Relaxed structures: R-3m Sb2Te3(0001) on C2/c Ta2O5(100)

7 cells of Sb2Te3(0001) on 4 of Ta2O5(100), with [5-4-10] along [001]; the film is strained by −1.4% and −2.7% in the plane and +2.1% along its normal. The learned potential PET-MAD placed the film on the substrate, for up to three pairs of terminations. DFT then relaxed up to 6 Å on each side of the interface, with the rest of the substrate held and the rest of the film rigid, and the same atoms of each slab alone.

The strained slab of R-3m Sb2Te3(0001) alone (42 Sb and 63 Te atoms), relaxed in r2SCAN+rVV10:
105
Lattice="0 11.0218 0 -9.6756 -5.5109 0 0 0 43.2" pbc="T T F"
Te -8.443 -2.061 7.263
Te -4.296 -1.273 7.263
Te -7.06 1.876 7.263
Te -2.914 2.663 7.263
Te -5.678 5.812 7.263
Te -1.532 6.599 7.263
Te -0.149 10.536 7.263
Sb -7.975 -4.431 8.993
Sb -6.593 -0.495 8.993
Sb -2.446 0.293 8.993
Sb -9.357 2.654 8.993
Sb -5.211 3.442 8.993
Sb -1.064 4.229 8.993
Sb -3.828 7.378 8.993
Te -6.129 -2.867 11.006
Te -8.893 0.282 11.006
Te -4.746 1.07 11.006
Te -0.6 1.857 11.006
Te -7.511 4.219 11.006
Te -3.364 5.006 11.006
Te -1.982 8.942 11.006
Sb -8.425 -2.093 13.017
Sb -4.278 -1.306 13.017
Sb -7.042 1.843 13.017
Sb -2.896 2.631 13.017
Sb -5.66 5.779 13.017
Sb -1.513 6.567 13.017
Sb -0.131 10.503 13.017
Te -7.962 -4.461 14.755
Te -6.579 -0.524 14.755
Te -2.433 0.263 14.755
Te -9.344 2.625 14.755
Te -5.197 3.412 14.755
Te -1.051 4.199 14.755
Te -3.815 7.348 14.755
Te -6.13 -2.864 17.848
Te -8.894 0.285 17.848
Te -4.748 1.072 17.848
Te -0.601 1.86 17.848
Te -7.512 4.221 17.848
Te -3.366 5.009 17.848
Te -1.983 8.945 17.848
Sb -8.429 -2.084 19.584
Sb -4.283 -1.297 19.584
Sb -7.047 1.852 19.584
Sb -2.9 2.639 19.584
Sb -5.665 5.788 19.584
Sb -1.518 6.576 19.584
Sb -0.136 10.512 19.584
Te -7.967 -4.449 21.602
Te -6.585 -0.513 21.602
Te -2.438 0.275 21.602
Te -9.349 2.636 21.602
Te -5.202 3.424 21.602
Te -1.056 4.211 21.602
Te -3.82 7.36 21.602
Sb -6.121 -2.88 23.618
Sb -8.885 0.269 23.618
Sb -4.739 1.056 23.618
Sb -0.592 1.843 23.618
Sb -7.503 4.205 23.618
Sb -3.356 4.992 23.618
Sb -1.974 8.929 23.618
Te -8.422 -2.099 25.356
Te -4.276 -1.312 25.356
Te -7.04 1.837 25.356
Te -2.893 2.625 25.356
Te -5.658 5.774 25.356
Te -1.511 6.561 25.356
Te -0.129 10.497 25.356
Te -7.973 -4.439 28.449
Te -6.591 -0.502 28.449
Te -2.444 0.285 28.449
Te -9.355 2.647 28.449
Te -5.208 3.434 28.449
Te -1.062 4.221 28.449
Te -3.826 7.371 28.449
Sb -6.126 -2.871 30.185
Sb -8.89 0.278 30.185
Sb -4.743 1.065 30.185
Sb -0.597 1.852 30.185
Sb -7.508 4.214 30.185
Sb -3.361 5.001 30.185
Sb -1.979 8.938 30.185
Te -8.422 -2.096 32.196
Te -4.275 -1.309 32.196
Te -7.039 1.84 32.196
Te -2.893 2.628 32.196
Te -5.657 5.777 32.196
Te -1.51 6.564 32.196
Te -0.128 10.5 32.196
Sb -7.952 -4.47 34.208
Sb -6.569 -0.534 34.208
Sb -2.423 0.253 34.208
Sb -9.334 2.615 34.208
Sb -5.187 3.402 34.208
Sb -1.04 4.19 34.208
Sb -3.805 7.339 34.208
Te -6.104 -2.901 35.937
Te -8.868 0.248 35.937
Te -4.722 1.035 35.937
Te -0.575 1.822 35.937
Te -7.486 4.184 35.937
Te -3.339 4.971 35.937
Te -1.957 8.908 35.937
